Relaxed surfaces of Ni5Al4Ge2 (P-3m1)

Miller indices refer to the conventional cell with roughly a = 4.0 Å, c = 9.8 Å. A slab's termination, or an adsorbate's site, needn't be the most stable one. Unless it was free, the lattice is the bulk crystal's, which may come from another functional.

A (0001) slab (4 Al, 2 Ge and 5 Ni atoms), relaxed in r2SCAN:
11
Lattice="4.0603 0 0 -2.0302 3.5164 0 0 0 22.1647" pbc="T T F"
Ge 0 2.344 6.985
Ni 2.03 1.172 7.825
Al 0 0 8.542
Ni 0 2.344 9.446
Al 2.03 1.172 10.25
Ni 0 0 11.082
Al 0 2.344 11.915
Ni 2.03 1.172 12.718
Al 0 0 13.623
Ni 0 2.344 14.339
Ge 2.03 1.172 15.18

A (0001) slab with Cl added as an adsorbate (12 Al, 1 Cl, 6 Ge and 15 Ni atoms), relaxed in r2SCAN with the first 18 atoms held:
34
Lattice="0 7.0327 0 -6.0905 3.5164 0 0 0 22.1647" pbc="T T F"
Ge -4.06 2.344 5.735
Ge 0 2.344 5.735
Ge -2.03 5.861 5.735
Ni -2.03 1.172 6.575
Ni -4.06 4.688 6.575
Ni 0 4.688 6.575
Al 0 0 7.292
Al -2.03 3.516 7.292
Al -4.06 7.033 7.292
Ni -4.06 2.344 8.196
Ni 0 2.344 8.196
Ni -2.03 5.861 8.196
Al -2.03 1.172 9
Al -4.06 4.688 9
Al 0 4.688 9
Ni 0 0 9.832
Ni -2.03 3.516 9.832
Ni -4.06 7.033 9.832
Al -4.06 2.345 10.649
Al -6.09 5.86 10.649
Al -2.031 5.86 10.649
Ni -2.03 1.172 11.47
Ni -4.06 4.688 11.465
Ni 0 4.688 11.47
Al -1.998 3.498 12.393
Al -0.032 7.014 12.393
Al -4.06 7.07 12.393
Ni -4.06 2.385 13.055
Ni -6.055 5.84 13.055
Ni -2.066 5.84 13.055
Ge -4.06 4.688 13.92
Ge -2.03 1.172 13.99
Ge 0 4.688 13.99
Cl -4.06 4.688 16.097

A (0001) slab with Cl added as an adsorbate (12 Al, 1 Cl, 6 Ge and 15 Ni atoms), relaxed in r2SCAN with the first 18 atoms held:
34
Lattice="0 7.0327 0 -6.0905 3.5164 0 0 0 22.1647" pbc="T T F"
Ge -4.06 2.344 5.735
Ge 0 2.344 5.735
Ge -2.03 5.861 5.735
Ni -2.03 1.172 6.575
Ni -4.06 4.688 6.575
Ni 0 4.688 6.575
Al 0 0 7.292
Al -2.03 3.516 7.292
Al -4.06 7.033 7.292
Ni -4.06 2.344 8.196
Ni 0 2.344 8.196
Ni -2.03 5.861 8.196
Al -2.03 1.172 9
Al -4.06 4.688 9
Al 0 4.688 9
Ni 0 0 9.832
Ni -2.03 3.516 9.832
Ni -4.06 7.033 9.832
Al -0.022 2.332 10.682
Al -2.035 5.858 10.657
Al -4.065 9.374 10.657
Ni -4.078 4.68 11.511
Ni -0.016 4.678 11.511
Ni -2.04 8.199 11.527
Al -2.032 3.504 12.341
Al -4.147 6.983 12.302
Al -0.011 7.038 12.341
Ni -2.061 5.856 13.08
Ni -4.08 9.353 13.08
Ni -6.081 5.866 13.17
Ge -3.962 4.62 13.991
Ge -0.01 4.808 13.991
Ge -2.34 8.026 13.963
Cl -0.776 1.896 15.405
